Relaxed structures: P63mc AlN(10-10) on I4/mmm Ca2ZnN2(001)

5 cells of AlN(10-10) on 6 of Ca2ZnN2(001), with [2-423] along [2-10]; the film is strained by +2.8% and −3.9% in the plane and +0.3% along its normal. The learned potential PET-MAD placed the film on the substrate, for up to three pairs of terminations. DFT then relaxed up to 6 Å on each side of the interface, with the rest of the substrate held and the rest of the film rigid, and the same atoms of each slab alone.

The interface (70 Al, 48 Ca, 118 N and 24 Zn atoms), relaxed in r2SCAN+rVV10:
260
Lattice="3.5633 7.1265 0 -7.1265 7.1265 0 0 0 56" pbc="T T F"
Ca 0.001 0.002 7.037
Ca -3.562 3.565 7.037
Ca 0.001 3.565 7.037
Ca -3.562 7.128 7.037
Ca 0.001 7.128 7.037
Ca -3.562 10.691 7.037
N -1.784 1.784 7.279
N -5.347 5.347 7.279
N -1.784 5.347 7.279
N 1.78 5.347 7.279
N -5.347 8.911 7.279
N -1.784 8.911 7.279
Zn -1.78 1.784 9.105
Zn -5.344 5.347 9.105
Zn -1.78 5.347 9.105
Zn 1.783 5.347 9.105
Zn -5.344 8.91 9.105
Zn -1.78 8.91 9.105
N -1.779 1.78 10.925
N -5.343 5.343 10.925
N -1.779 5.343 10.925
N 1.784 5.343 10.925
N -5.343 8.906 10.925
N -1.779 8.906 10.925
Ca 0 -0.001 11.128
Ca -3.563 3.562 11.128
Ca 0 3.562 11.128
Ca -3.563 7.126 11.128
Ca 0 7.126 11.128
Ca -3.563 10.689 11.128
Ca -1.782 1.782 13.294
Ca -5.345 5.345 13.294
Ca -1.782 5.345 13.294
Ca 1.782 5.345 13.294
Ca -5.345 8.908 13.294
Ca -1.782 8.908 13.294
N 0 0 13.507
N -3.563 3.563 13.507
N 0 3.563 13.507
N -3.563 7.127 13.507
N 0 7.127 13.507
N -3.563 10.69 13.507
Zn 0 0 15.333
Zn -3.563 3.563 15.333
Zn 0 3.563 15.333
Zn -3.563 7.127 15.333
Zn 0 7.127 15.333
Zn -3.563 10.69 15.333
N 0 0 17.16
N -3.563 3.563 17.16
N 0 3.563 17.16
N -3.563 7.127 17.16
N 0 7.127 17.16
N -3.563 10.69 17.16
Ca -1.782 1.782 17.372
Ca -5.345 5.345 17.372
Ca -1.782 5.345 17.372
Ca 1.782 5.345 17.372
Ca -5.345 8.908 17.372
Ca -1.782 8.908 17.372
Ca 0 0 19.559
Ca -3.563 3.563 19.559
Ca 0 3.563 19.559
Ca -3.563 7.127 19.559
Ca 0 7.127 19.559
Ca -3.563 10.69 19.559
N -1.782 1.782 19.772
N -5.345 5.345 19.772
N -1.782 5.345 19.772
N 1.782 5.345 19.772
N -5.345 8.908 19.772
N -1.782 8.908 19.772
Zn -1.782 1.782 21.598
Zn -5.345 5.345 21.598
Zn -1.782 5.345 21.598
Zn 1.782 5.345 21.598
Zn -5.345 8.908 21.598
Zn -1.782 8.908 21.598
N -1.782 1.782 23.425
N -5.345 5.345 23.425
N -1.782 5.345 23.425
N 1.782 5.345 23.425
N -5.345 8.908 23.425
N -1.782 8.908 23.425
Ca 0 0 23.637
Ca -3.563 3.563 23.637
Ca 0 3.563 23.637
Ca -3.563 7.127 23.637
Ca 0 7.127 23.637
Ca -3.563 10.69 23.637
N -0.005 0.02 25.818
Ca -1.773 1.774 25.786
N -0.004 10.689 25.816
Ca -1.778 12.464 25.819
Ca -1.772 5.329 25.863
Ca 1.775 5.355 25.865
Ca -5.322 8.88 25.867
Ca -1.805 8.93 25.861
N 0.025 3.547 26.249
N -0.016 7.134 26.188
N -3.571 10.696 26.217
N -3.546 7.109 26.258
Zn 0.003 10.663 27.596
Zn -3.517 14.191 27.6
Zn -0.146 7.306 28.008
Zn 0.173 3.335 28.071
Zn -3.333 7.035 28.093
Zn -3.774 10.75 28.055
N 0.033 10.655 29.343
N -3.453 14.062 29.337
Ca 1.774 8.891 29.541
Ca -1.66 5.028 29.802
Ca -1.702 12.34 29.766
N 0.009 3.189 29.939
Ca 1.763 5.6 29.887
N -0.014 7.408 29.863
N -3.8 10.838 29.918
N -3.303 6.896 29.968
Ca -5.283 8.496 30.069
Ca -1.835 9.161 30.158
Al 0.381 7.748 31.815
Al -0.167 2.424 31.867
Al -2.605 6.683 31.9
Al -4.351 10.758 31.889
N -1.655 5.033 32.035
N 1.35 6.247 32.048
N -6.516 7.861 32.042
N -0.984 10.649 32.045
N -3.662 9.072 32.108
N -1.959 2.038 32.561
Al -1.664 12.173 32.621
Al -2.789 3.733 32.719
N 1.013 3.514 32.797
Al 0.074 5.152 32.816
Al 2.96 6.662 32.817
N -1.24 7.769 32.762
N -3.411 12.047 32.919
N -4.105 6.381 32.98
Al -4.94 8.058 32.971
Al -2.074 9.423 32.972
Al 1.849 8.743 34.546
Al 1.144 3.057 34.638
N -2.999 4.158 34.638
Al -0.979 7.276 34.604
N -0.155 5.607 34.657
Al -3.781 5.867 34.745
N 2.7 7.077 34.659
Al -3.199 11.576 34.748
N -5.147 8.512 34.76
N -2.302 9.918 34.75
N -0.524 2.766 35.499
Al -1.348 4.443 35.529
N -5.498 5.631 35.536
Al 1.485 5.918 35.529
N -2.614 7.062 35.55
N 0.212 8.459 35.493
Al -6.357 7.331 35.553
Al -3.489 8.726 35.577
Al -0.62 10.141 35.554
N -4.827 11.349 35.572
Al -0.282 2.319 37.354
N -1.58 4.913 37.361
N 1.271 6.338 37.361
Al -2.42 6.595 37.354
N -6.569 7.764 37.361
Al 0.43 8.021 37.354
N -3.718 9.189 37.361
N -0.867 10.614 37.361
Al -4.558 10.871 37.354
Al -1.708 12.296 37.354
N -1.936 2.063 38.236
N 0.915 3.488 38.236
Al -2.777 3.745 38.243
Al 0.073 5.17 38.243
N -4.074 6.339 38.236
Al 2.924 6.595 38.243
N -1.223 7.764 38.236
Al -4.915 8.021 38.243
Al -2.064 9.446 38.243
N -3.361 12.04 38.236
Al 1.143 3.032 40.049
Al -3.846 5.883 40.049
Al -0.995 7.308 40.049
Al 1.856 8.733 40.049
Al -3.133 11.584 40.049
N -3.005 4.2 40.056
N -0.155 5.626 40.056
N 2.696 7.051 40.056
N -5.143 8.476 40.056
N -2.293 9.902 40.056
N -0.51 2.776 40.932
Al -1.352 4.457 40.939
N -5.499 5.626 40.932
Al 1.499 5.883 40.939
N -2.648 7.052 40.932
Al -6.34 7.308 40.939
N 0.202 8.477 40.932
Al -3.49 8.733 40.939
Al -0.639 10.158 40.939
N -4.786 11.328 40.932
Al -0.282 2.319 42.744
Al -2.42 6.595 42.744
Al 0.43 8.021 42.744
Al -4.558 10.871 42.744
Al -1.708 12.296 42.744
N -1.58 4.913 42.751
N 1.271 6.338 42.751
N -6.569 7.764 42.751
N -3.718 9.189 42.751
N -0.867 10.614 42.751
N -1.936 2.063 43.627
N 0.915 3.488 43.627
Al -2.777 3.745 43.634
Al 0.073 5.17 43.634
N -4.074 6.339 43.627
Al 2.924 6.595 43.634
N -1.223 7.764 43.627
Al -4.915 8.021 43.634
Al -2.064 9.446 43.634
N -3.361 12.04 43.627
Al 1.137 3.042 45.447
N -3.009 4.206 45.447
N -0.159 5.631 45.447
Al -3.852 5.893 45.447
N 2.692 7.056 45.447
Al -1.001 7.318 45.447
N -5.147 8.482 45.447
Al 1.85 8.743 45.447
N -2.297 9.907 45.447
Al -3.139 11.594 45.447
N -0.511 2.775 46.319
Al -1.349 4.449 46.286
N -5.499 5.625 46.319
Al 1.502 5.874 46.286
N -2.649 7.05 46.319
Al -6.337 7.299 46.286
N 0.202 8.476 46.319
Al -3.486 8.725 46.286
Al -0.636 10.15 46.286
N -4.787 11.326 46.319
N -1.592 4.932 48.138
N 1.258 6.357 48.138
N -6.581 7.782 48.138
N -3.73 9.208 48.138
N -0.879 10.633 48.138
Al -0.292 2.339 48.205
Al -2.43 6.615 48.205
Al 0.42 8.04 48.205
Al -4.568 10.891 48.205
Al -1.718 12.316 48.205
Al -2.731 3.646 48.78
Al 0.119 5.071 48.78
Al 2.97 6.496 48.78
Al -4.869 7.921 48.78
Al -2.018 9.347 48.78
N -1.942 2.074 48.977
N 0.908 3.499 48.977
N -4.08 6.35 48.977
N -1.23 7.775 48.977
N -3.368 12.051 48.977

The strained slab of P63mc AlN(10-10) alone (70 Al and 70 N atoms), relaxed in r2SCAN+rVV10:
140
Lattice="3.5633 7.1265 0 -7.1265 7.1265 0 0 0 30.24" pbc="T T F"
N -1.581 4.926 6.637
N 1.27 6.351 6.637
N -6.569 7.777 6.637
N -3.719 9.202 6.637
N -0.868 10.627 6.637
Al -0.229 2.222 6.83
Al -2.367 6.498 6.83
Al 0.483 7.923 6.83
Al -4.505 10.774 6.83
Al -1.655 12.199 6.83
Al -2.782 3.764 7.404
Al 0.069 5.189 7.404
Al 2.92 6.614 7.404
Al -4.92 8.04 7.404
Al -2.069 9.465 7.404
N -1.942 2.084 7.48
N 0.909 3.509 7.48
N -4.08 6.36 7.48
N -1.229 7.785 7.48
N -3.367 12.061 7.48
Al 1.153 3.022 9.322
N -2.999 4.199 9.293
N -0.149 5.625 9.293
Al -3.836 5.872 9.323
N 2.702 7.05 9.293
Al -0.985 7.298 9.322
N -5.137 8.475 9.293
Al 1.865 8.723 9.322
N -2.287 9.901 9.293
Al -3.123 11.573 9.322
N -0.507 2.778 10.166
Al -1.35 4.464 10.161
N -5.496 5.629 10.166
Al 1.5 5.89 10.16
N -2.645 7.054 10.166
Al -6.339 7.315 10.16
N 0.206 8.479 10.166
Al -3.488 8.74 10.16
Al -0.637 10.165 10.16
N -4.783 11.33 10.166
Al -0.276 2.318 11.98
N -1.574 4.911 11.987
N 1.277 6.337 11.987
Al -2.414 6.594 11.98
N -6.562 7.762 11.987
Al 0.437 8.019 11.98
N -3.712 9.187 11.987
N -0.861 10.613 11.987
Al -4.552 10.87 11.98
Al -1.701 12.295 11.98
N -1.929 2.061 12.863
N 0.921 3.487 12.863
Al -2.771 3.743 12.87
Al 0.08 5.168 12.87
N -4.067 6.337 12.863
Al 2.93 6.594 12.87
N -1.217 7.763 12.863
Al -4.909 8.019 12.87
Al -2.058 9.444 12.87
N -3.355 12.038 12.863
Al 1.149 3.03 14.675
N -2.999 4.199 14.682
N -0.148 5.624 14.682
Al -3.839 5.881 14.675
N 2.702 7.049 14.682
Al -0.989 7.306 14.675
N -5.137 8.475 14.682
Al 1.862 8.731 14.675
N -2.286 9.9 14.682
Al -3.127 11.582 14.675
N -0.504 2.774 15.558
Al -1.346 4.456 15.565
N -5.493 5.625 15.558
Al 1.505 5.881 15.565
N -2.642 7.05 15.558
Al -6.334 7.306 15.565
N 0.209 8.475 15.558
Al -3.483 8.732 15.565
Al -0.633 10.157 15.565
N -4.78 11.326 15.558
Al -0.276 2.318 17.37
N -1.574 4.911 17.377
N 1.277 6.337 17.377
Al -2.414 6.594 17.37
N -6.562 7.762 17.377
Al 0.437 8.019 17.37
N -3.712 9.187 17.377
N -0.861 10.613 17.377
Al -4.552 10.87 17.37
Al -1.701 12.295 17.37
N -1.929 2.061 18.253
N 0.921 3.487 18.253
Al -2.771 3.743 18.26
Al 0.08 5.168 18.26
N -4.067 6.337 18.253
Al 2.93 6.594 18.26
N -1.217 7.763 18.253
Al -4.909 8.019 18.26
Al -2.058 9.444 18.26
N -3.355 12.038 18.253
Al 1.143 3.04 20.073
N -3.003 4.204 20.073
N -0.152 5.629 20.073
Al -3.845 5.891 20.073
N 2.698 7.055 20.073
Al -0.995 7.316 20.073
N -5.141 8.48 20.073
Al 1.856 8.741 20.073
N -2.29 9.905 20.073
Al -3.133 11.592 20.073
N -0.505 2.773 20.945
Al -1.342 4.447 20.912
N -5.493 5.623 20.945
Al 1.508 5.872 20.912
N -2.642 7.049 20.945
Al -6.331 7.298 20.912
N 0.208 8.474 20.945
Al -3.48 8.723 20.912
Al -0.63 10.148 20.912
N -4.78 11.325 20.945
Al -0.286 2.337 22.831
N -1.586 4.93 22.764
N 1.265 6.355 22.764
Al -2.424 6.613 22.831
N -6.574 7.781 22.764
Al 0.427 8.038 22.831
N -3.724 9.206 22.764
N -0.873 10.631 22.764
Al -4.562 10.889 22.831
Al -1.711 12.314 22.831
Al -2.725 3.644 23.406
Al 0.126 5.069 23.406
Al 2.976 6.494 23.406
Al -4.863 7.92 23.406
Al -2.012 9.345 23.406
N -1.936 2.072 23.604
N 0.915 3.497 23.604
N -4.074 6.348 23.604
N -1.223 7.773 23.604
N -3.361 12.049 23.604
